La6BiSbS6 (Cm)

La6BiSbS6 was built from La3BiO3 (C2/m; itself a constructed crystal) by replacing 50% of the Bi by Sb in an ordered pattern, then replacing O by S.

Method
VASP relaxed the cell in r2SCAN, with PBE PAW potentials (S, Sb, La, Bi_d), a 520 eV cutoff, Gaussian smearing of 0.02 eV. That geometry also served for the hybrid HSE06 (VASP).

Computing times, on virtual CPUs of a shared AMD EPYC server
Method | k-points | One run
r2SCAN (VASP) | 5×5×5 | 6.6 min on 16 CPUs
HSE06 (VASP) | 3×3×3 | 15 min on 16 CPUs
One run is the wall time to compute the 14-atom cell from scratch, at fixed geometry with those k-points, plus any analysis of its bands, orbitals and charges, which differs between methods.

An atom moved by 1.6 Å as the cell relaxed, so its bonds may not be those that it was built with. The cell's proportions changed by 30% as it relaxed. Spin-orbit coupling is left out of the properties listed below, though the crystal holds Bi and Sb. The formation energy's elemental references include the S8 molecule.

Structure
data_La6BiSbS6
_symmetry_space_group_name_H-M 'Cm'
_symmetry_Int_Tables_number 8
_cell_length_a 15.323
_cell_length_b 4.478
_cell_length_c 15.044
_cell_angle_alpha 90
_cell_angle_beta 113.08
_cell_angle_gamma 90
loop_
_atom_site_label
_atom_site_fract_x
_atom_site_fract_y
_atom_site_fract_z
S1 0.9211 0 0.8019
S2 0.0797 0 0.1975
S3 0.6512 0 0.4187
S4 0.3474 0 0.5826
S5 0.3596 0 0.0356
S6 0.6402 0 0.963
La1 0.7495 0 0.625
La2 0.2491 0 0.3768
La3 0.1943 0 0.0868
La4 0.8052 0 0.9115
La5 0.4859 0 0.2395
La6 0.5154 0 0.7588
Sb1 0.1676 0 0.7376
Bi1 0.8339 0 0.2646

Properties
Band gap (eV): r2SCAN gives 1.13, HSE06 gives 1.39
Formation energy (eV/atom): r2SCAN gives −2.131
Volume per atom (Å³): r2SCAN gives 33.91
Harmonic-mean electron mass (m_e): r2SCAN gives 0.514

In r2SCAN the gap is indirect; the conduction edge is mainly La d and La f.

Stability
At 0 K, the machine-learned potential MACE-MPA-0 finds no imaginary vibration in a supercell of 28 atoms.